Relaxed structures from a DFT study of Ir(CH2CHCCH2) adsorbed on Ir(111)

They can include metastable forms and reference structures, such as a clean host or a free molecule. Learned potentials proposed many of the starting structures, and made any amorphous part.

A slab (C4H5Ir97), relaxed in rev-vdW-DF2 with the first 64 atoms held:
106
Lattice="10.9144 0 0 -5.4572 9.4522 0 0 0 30" pbc="T T F"
Ir 1.364 0.788 6
Ir 4.093 0.788 6
Ir 6.822 0.788 6
Ir 9.55 0.788 6
Ir 0 3.151 6
Ir 2.729 3.151 6
Ir 5.457 3.151 6
Ir 8.186 3.151 6
Ir -1.364 5.514 6
Ir 1.364 5.514 6
Ir 4.093 5.514 6
Ir 6.822 5.514 6
Ir -2.729 7.877 6
Ir 0 7.877 6
Ir 2.729 7.877 6
Ir 5.457 7.877 6
Ir 0 0 8.228
Ir 2.729 0 8.228
Ir 5.457 0 8.228
Ir 8.186 0 8.228
Ir -1.364 2.363 8.228
Ir 1.364 2.363 8.228
Ir 4.093 2.363 8.228
Ir 6.822 2.363 8.228
Ir -2.729 4.726 8.228
Ir 0 4.726 8.228
Ir 2.729 4.726 8.228
Ir 5.457 4.726 8.228
Ir -4.093 7.089 8.228
Ir -1.364 7.089 8.228
Ir 1.364 7.089 8.228
Ir 4.093 7.089 8.228
Ir 0 1.575 10.456
Ir 2.729 1.575 10.456
Ir 5.457 1.575 10.456
Ir 8.186 1.575 10.456
Ir -1.364 3.938 10.456
Ir 1.364 3.938 10.456
Ir 4.093 3.938 10.456
Ir 6.822 3.938 10.456
Ir -2.729 6.301 10.456
Ir 0 6.301 10.456
Ir 2.729 6.301 10.456
Ir 5.457 6.301 10.456
Ir -4.093 8.665 10.456
Ir -1.364 8.665 10.456
Ir 1.364 8.665 10.456
Ir 4.093 8.665 10.456
Ir 1.364 0.788 12.684
Ir 4.093 0.788 12.684
Ir 6.822 0.788 12.684
Ir 9.55 0.788 12.684
Ir 0 3.151 12.684
Ir 2.729 3.151 12.684
Ir 5.457 3.151 12.684
Ir 8.186 3.151 12.684
Ir -1.364 5.514 12.684
Ir 1.364 5.514 12.684
Ir 4.093 5.514 12.684
Ir 6.822 5.514 12.684
Ir -2.729 7.877 12.684
Ir 0 7.877 12.684
Ir 2.729 7.877 12.684
Ir 5.457 7.877 12.684
Ir 0 0.007 14.892
Ir 2.736 0.002 14.904
Ir -1.353 2.38 14.915
Ir 1.367 2.383 14.897
Ir 4.095 2.363 14.903
Ir 6.834 2.361 14.894
Ir -2.714 4.718 14.91
Ir 0.006 4.729 14.926
Ir 2.724 4.727 14.927
Ir 5.464 4.72 14.907
Ir -1.354 7.083 14.901
Ir 1.37 7.088 14.896
Ir 4.083 7.081 14.909
Ir 6.822 7.083 14.897
Ir 0.016 9.446 14.909
Ir 2.736 9.449 14.9
Ir 0.016 1.539 17.063
Ir 2.741 1.562 17.084
Ir 5.474 1.576 17.086
Ir 8.191 1.565 17.084
Ir 4.126 3.92 17.086
Ir 6.836 3.925 17.084
Ir -2.741 6.306 17.069
Ir -0.068 6.309 17.075
Ir 2.805 6.284 17.112
Ir 5.475 6.301 17.08
Ir -4.086 8.659 17.081
Ir -1.37 8.678 17.079
Ir 4.124 8.666 17.082
Ir -1.356 3.926 17.2
Ir 1.399 3.894 17.242
Ir 1.377 8.726 17.17
C 0.798 4.377 19.066
Ir 1.263 6.967 19.054
C -0.643 4.073 19.214
H -0.768 3.071 19.66
H -1.23 4.808 19.785
H 2.685 4.86 20.044
C 1.615 5.087 20.028
C 1.065 6.045 20.952
H 0.01 6.004 21.241
H 1.734 6.445 21.721

A slab (C4H5Ir97), relaxed in rev-vdW-DF2 with the first 64 atoms held:
106
Lattice="10.9144 0 0 -5.4572 9.4522 0 0 0 30" pbc="T T F"
Ir 1.364 0.788 6
Ir 4.093 0.788 6
Ir 6.822 0.788 6
Ir 9.55 0.788 6
Ir 0 3.151 6
Ir 2.729 3.151 6
Ir 5.457 3.151 6
Ir 8.186 3.151 6
Ir -1.364 5.514 6
Ir 1.364 5.514 6
Ir 4.093 5.514 6
Ir 6.822 5.514 6
Ir -2.729 7.877 6
Ir 0 7.877 6
Ir 2.729 7.877 6
Ir 5.457 7.877 6
Ir 0 0 8.228
Ir 2.729 0 8.228
Ir 5.457 0 8.228
Ir 8.186 0 8.228
Ir -1.364 2.363 8.228
Ir 1.364 2.363 8.228
Ir 4.093 2.363 8.228
Ir 6.822 2.363 8.228
Ir -2.729 4.726 8.228
Ir 0 4.726 8.228
Ir 2.729 4.726 8.228
Ir 5.457 4.726 8.228
Ir -4.093 7.089 8.228
Ir -1.364 7.089 8.228
Ir 1.364 7.089 8.228
Ir 4.093 7.089 8.228
Ir 0 1.575 10.456
Ir 2.729 1.575 10.456
Ir 5.457 1.575 10.456
Ir 8.186 1.575 10.456
Ir -1.364 3.938 10.456
Ir 1.364 3.938 10.456
Ir 4.093 3.938 10.456
Ir 6.822 3.938 10.456
Ir -2.729 6.301 10.456
Ir 0 6.301 10.456
Ir 2.729 6.301 10.456
Ir 5.457 6.301 10.456
Ir -4.093 8.665 10.456
Ir -1.364 8.665 10.456
Ir 1.364 8.665 10.456
Ir 4.093 8.665 10.456
Ir 1.364 0.788 12.684
Ir 4.093 0.788 12.684
Ir 6.822 0.788 12.684
Ir 9.55 0.788 12.684
Ir 0 3.151 12.684
Ir 2.729 3.151 12.684
Ir 5.457 3.151 12.684
Ir 8.186 3.151 12.684
Ir -1.364 5.514 12.684
Ir 1.364 5.514 12.684
Ir 4.093 5.514 12.684
Ir 6.822 5.514 12.684
Ir -2.729 7.877 12.684
Ir 0 7.877 12.684
Ir 2.729 7.877 12.684
Ir 5.457 7.877 12.684
Ir 2.73 0.011 14.913
Ir 5.461 0.012 14.912
Ir -1.353 2.369 14.895
Ir 1.373 2.383 14.931
Ir 4.094 2.357 14.89
Ir 6.826 2.362 14.881
Ir -2.721 4.726 14.889
Ir 0.027 4.735 14.925
Ir 2.74 4.726 14.934
Ir 5.448 4.713 14.909
Ir -1.349 7.092 14.92
Ir 1.371 7.077 14.917
Ir 4.084 7.076 14.905
Ir 6.818 7.083 14.899
Ir 2.733 9.44 14.89
Ir 5.455 9.446 14.891
Ir 2.616 1.488 17.13
Ir 5.555 1.541 17.14
Ir -0.031 1.557 17.078
Ir 8.201 1.57 17.073
Ir -1.383 3.919 17.077
Ir 4.158 3.914 17.087
Ir 6.856 3.941 17.067
Ir -2.739 6.291 17.078
Ir 5.458 6.287 17.078
Ir -4.109 8.63 17.073
Ir 4.093 8.642 17.08
Ir -1.359 8.671 17.093
Ir 1.393 8.684 17.072
Ir 1.371 3.897 17.186
Ir -0.051 6.322 17.156
Ir 2.763 6.299 17.22
C 1.672 5.604 18.799
Ir 3.974 2.1 19.029
C 0.498 6.37 19.208
C 1.835 4.237 19.29
H 0.691 7.404 19.515
C 3.15 3.773 19.855
H 0.976 3.859 19.865
H -0.212 5.855 19.872
H 3.881 4.591 19.954
H 2.978 3.293 20.851

A slab (C4H5Ir97), relaxed in rev-vdW-DF2 with the first 64 atoms held:
106
Lattice="10.9144 0 0 -5.4572 9.4522 0 0 0 30" pbc="T T F"
Ir 1.364 0.788 6
Ir 4.093 0.788 6
Ir 6.822 0.788 6
Ir 9.55 0.788 6
Ir 0 3.151 6
Ir 2.729 3.151 6
Ir 5.457 3.151 6
Ir 8.186 3.151 6
Ir -1.364 5.514 6
Ir 1.364 5.514 6
Ir 4.093 5.514 6
Ir 6.822 5.514 6
Ir -2.729 7.877 6
Ir 0 7.877 6
Ir 2.729 7.877 6
Ir 5.457 7.877 6
Ir 0 0 8.228
Ir 2.729 0 8.228
Ir 5.457 0 8.228
Ir 8.186 0 8.228
Ir -1.364 2.363 8.228
Ir 1.364 2.363 8.228
Ir 4.093 2.363 8.228
Ir 6.822 2.363 8.228
Ir -2.729 4.726 8.228
Ir 0 4.726 8.228
Ir 2.729 4.726 8.228
Ir 5.457 4.726 8.228
Ir -4.093 7.089 8.228
Ir -1.364 7.089 8.228
Ir 1.364 7.089 8.228
Ir 4.093 7.089 8.228
Ir 0 1.575 10.456
Ir 2.729 1.575 10.456
Ir 5.457 1.575 10.456
Ir 8.186 1.575 10.456
Ir -1.364 3.938 10.456
Ir 1.364 3.938 10.456
Ir 4.093 3.938 10.456
Ir 6.822 3.938 10.456
Ir -2.729 6.301 10.456
Ir 0 6.301 10.456
Ir 2.729 6.301 10.456
Ir 5.457 6.301 10.456
Ir -4.093 8.665 10.456
Ir -1.364 8.665 10.456
Ir 1.364 8.665 10.456
Ir 4.093 8.665 10.456
Ir 1.364 0.788 12.684
Ir 4.093 0.788 12.684
Ir 6.822 0.788 12.684
Ir 9.55 0.788 12.684
Ir 0 3.151 12.684
Ir 2.729 3.151 12.684
Ir 5.457 3.151 12.684
Ir 8.186 3.151 12.684
Ir -1.364 5.514 12.684
Ir 1.364 5.514 12.684
Ir 4.093 5.514 12.684
Ir 6.822 5.514 12.684
Ir -2.729 7.877 12.684
Ir 0 7.877 12.684
Ir 2.729 7.877 12.684
Ir 5.457 7.877 12.684
Ir 8.188 0.029 14.937
Ir 10.913 -0.001 14.889
Ir 1.373 2.361 14.896
Ir 4.11 2.363 14.895
Ir 6.837 2.372 14.922
Ir 9.541 2.359 14.912
Ir 0.002 4.726 14.91
Ir 2.738 4.729 14.897
Ir 5.476 4.72 14.907
Ir 8.187 4.713 14.898
Ir -4.081 7.077 14.9
Ir -1.362 7.074 14.921
Ir 1.371 7.089 14.888
Ir 4.098 7.089 14.901
Ir -2.717 9.446 14.894
Ir 0.018 9.45 14.902
Ir 0.051 1.559 17.055
Ir 2.755 1.563 17.077
Ir 5.445 1.552 17.073
Ir -1.254 3.897 17.068
Ir 1.426 3.925 17.087
Ir 4.104 3.931 17.079
Ir 2.732 6.295 17.079
Ir 5.458 6.303 17.07
Ir -2.736 6.376 17.136
Ir 1.363 8.637 17.083
Ir 4.115 8.632 17.075
Ir -4.081 8.663 17.073
Ir -1.339 8.677 17.087
Ir 6.803 3.945 17.173
Ir 0.013 6.273 17.179
Ir 8.228 1.543 17.305
C 7.458 3.825 19.128
Ir -1.856 5.228 19.117
C 7.626 2.366 19.3
C 8.831 1.617 19.4
H -1.135 2.144 19.538
H 6.703 1.882 19.649
H 8.781 0.624 19.853
H 6.607 5.601 20.11
C 7.306 4.762 20.203
H 7.449 4.389 21.228

A slab (C4H5Ir97), relaxed in rev-vdW-DF2 with the first 64 atoms held:
106
Lattice="10.9144 0 0 -5.4572 9.4522 0 0 0 30" pbc="T T F"
Ir 1.364 0.788 6
Ir 4.093 0.788 6
Ir 6.822 0.788 6
Ir 9.55 0.788 6
Ir 0 3.151 6
Ir 2.729 3.151 6
Ir 5.457 3.151 6
Ir 8.186 3.151 6
Ir -1.364 5.514 6
Ir 1.364 5.514 6
Ir 4.093 5.514 6
Ir 6.822 5.514 6
Ir -2.729 7.877 6
Ir 0 7.877 6
Ir 2.729 7.877 6
Ir 5.457 7.877 6
Ir 0 0 8.228
Ir 2.729 0 8.228
Ir 5.457 0 8.228
Ir 8.186 0 8.228
Ir -1.364 2.363 8.228
Ir 1.364 2.363 8.228
Ir 4.093 2.363 8.228
Ir 6.822 2.363 8.228
Ir -2.729 4.726 8.228
Ir 0 4.726 8.228
Ir 2.729 4.726 8.228
Ir 5.457 4.726 8.228
Ir -4.093 7.089 8.228
Ir -1.364 7.089 8.228
Ir 1.364 7.089 8.228
Ir 4.093 7.089 8.228
Ir 0 1.575 10.456
Ir 2.729 1.575 10.456
Ir 5.457 1.575 10.456
Ir 8.186 1.575 10.456
Ir -1.364 3.938 10.456
Ir 1.364 3.938 10.456
Ir 4.093 3.938 10.456
Ir 6.822 3.938 10.456
Ir -2.729 6.301 10.456
Ir 0 6.301 10.456
Ir 2.729 6.301 10.456
Ir 5.457 6.301 10.456
Ir -4.093 8.665 10.456
Ir -1.364 8.665 10.456
Ir 1.364 8.665 10.456
Ir 4.093 8.665 10.456
Ir 1.364 0.788 12.684
Ir 4.093 0.788 12.684
Ir 6.822 0.788 12.684
Ir 9.55 0.788 12.684
Ir 0 3.151 12.684
Ir 2.729 3.151 12.684
Ir 5.457 3.151 12.684
Ir 8.186 3.151 12.684
Ir -1.364 5.514 12.684
Ir 1.364 5.514 12.684
Ir 4.093 5.514 12.684
Ir 6.822 5.514 12.684
Ir -2.729 7.877 12.684
Ir 0 7.877 12.684
Ir 2.729 7.877 12.684
Ir 5.457 7.877 12.684
Ir 8.186 0.002 14.9
Ir 1.373 2.359 14.905
Ir 4.11 2.353 14.898
Ir 6.83 2.365 14.905
Ir 9.55 2.36 14.897
Ir -2.732 4.73 14.921
Ir -0.019 4.727 14.93
Ir 2.728 4.725 14.888
Ir 5.467 4.723 14.891
Ir -4.062 7.078 14.921
Ir -1.363 7.088 14.922
Ir 1.349 7.077 14.901
Ir 4.095 7.082 14.899
Ir -5.438 9.439 14.894
Ir -2.716 9.442 14.899
Ir 0 9.445 14.919
Ir 0.062 1.542 17.079
Ir 8.288 1.482 17.14
Ir 2.758 1.579 17.075
Ir 5.494 1.585 17.1
Ir -1.327 3.868 17.089
Ir 1.39 3.922 17.082
Ir 4.089 3.939 17.069
Ir 6.75 4 17.132
Ir 2.736 6.293 17.08
Ir 5.462 6.297 17.07
Ir 4.115 8.644 17.072
Ir -4.084 8.661 17.076
Ir -1.337 8.723 17.147
Ir 1.412 8.66 17.062
Ir -2.722 6.294 17.229
Ir 0.052 6.261 17.225
C -1.129 6.784 18.809
Ir 7.891 3.051 19.044
C -1.078 8.203 19.181
C -2.181 5.945 19.349
H -0.102 8.548 19.544
H -1.902 8.556 19.82
H -0.847 4.322 19.908
C -1.923 4.556 19.861
H -2.93 6.486 19.945
H -2.374 4.449 20.881

A slab (C4H5Ir97), relaxed in rev-vdW-DF2 with the first 64 atoms held:
106
Lattice="10.9144 0 0 -5.4572 9.4522 0 0 0 30" pbc="T T F"
Ir 1.364 0.788 6
Ir 4.093 0.788 6
Ir 6.822 0.788 6
Ir 9.55 0.788 6
Ir 0 3.151 6
Ir 2.729 3.151 6
Ir 5.457 3.151 6
Ir 8.186 3.151 6
Ir -1.364 5.514 6
Ir 1.364 5.514 6
Ir 4.093 5.514 6
Ir 6.822 5.514 6
Ir -2.729 7.877 6
Ir 0 7.877 6
Ir 2.729 7.877 6
Ir 5.457 7.877 6
Ir 0 0 8.228
Ir 2.729 0 8.228
Ir 5.457 0 8.228
Ir 8.186 0 8.228
Ir -1.364 2.363 8.228
Ir 1.364 2.363 8.228
Ir 4.093 2.363 8.228
Ir 6.822 2.363 8.228
Ir -2.729 4.726 8.228
Ir 0 4.726 8.228
Ir 2.729 4.726 8.228
Ir 5.457 4.726 8.228
Ir -4.093 7.089 8.228
Ir -1.364 7.089 8.228
Ir 1.364 7.089 8.228
Ir 4.093 7.089 8.228
Ir 0 1.575 10.456
Ir 2.729 1.575 10.456
Ir 5.457 1.575 10.456
Ir 8.186 1.575 10.456
Ir -1.364 3.938 10.456
Ir 1.364 3.938 10.456
Ir 4.093 3.938 10.456
Ir 6.822 3.938 10.456
Ir -2.729 6.301 10.456
Ir 0 6.301 10.456
Ir 2.729 6.301 10.456
Ir 5.457 6.301 10.456
Ir -4.093 8.665 10.456
Ir -1.364 8.665 10.456
Ir 1.364 8.665 10.456
Ir 4.093 8.665 10.456
Ir 1.364 0.788 12.684
Ir 4.093 0.788 12.684
Ir 6.822 0.788 12.684
Ir 9.55 0.788 12.684
Ir 0 3.151 12.684
Ir 2.729 3.151 12.684
Ir 5.457 3.151 12.684
Ir 8.186 3.151 12.684
Ir -1.364 5.514 12.684
Ir 1.364 5.514 12.684
Ir 4.093 5.514 12.684
Ir 6.822 5.514 12.684
Ir -2.729 7.877 12.684
Ir 0 7.877 12.684
Ir 2.729 7.877 12.684
Ir 5.457 7.877 12.684
Ir -1.362 2.37 14.906
Ir 1.365 2.366 14.884
Ir 4.102 2.359 14.897
Ir 6.838 2.365 14.901
Ir -2.714 4.726 14.919
Ir -0.005 4.731 14.921
Ir 2.731 4.738 14.902
Ir 5.472 4.726 14.896
Ir -4.093 7.09 14.898
Ir -1.359 7.074 14.921
Ir 1.367 7.089 14.895
Ir 4.086 7.082 14.919
Ir -2.725 9.442 14.885
Ir 0.005 9.438 14.893
Ir 2.716 9.443 14.935
Ir 5.448 9.449 14.902
Ir 0.02 1.573 17.083
Ir 2.744 1.561 17.076
Ir 5.481 1.563 17.079
Ir 8.207 1.601 17.091
Ir 1.425 3.876 17.054
Ir 4.127 3.909 17.078
Ir 6.821 3.916 17.084
Ir 2.833 6.243 17.139
Ir -0.051 6.291 17.13
Ir 5.479 6.295 17.078
Ir -4.085 8.675 17.076
Ir -1.378 8.697 17.067
Ir 4.119 8.674 17.092
Ir -1.303 3.929 17.247
Ir -2.768 6.316 17.16
Ir 1.377 8.695 17.152
C -0.922 5.268 18.816
Ir 1.465 6.982 19.075
C -2.181 5.977 19.165
H 0.91 4.383 19.632
H -2.921 5.345 19.677
C 0.268 5.273 19.714
H -2.05 6.933 19.696
C 0.526 6.16 20.807
H -0.245 6.876 21.116
H 1.204 5.843 21.605
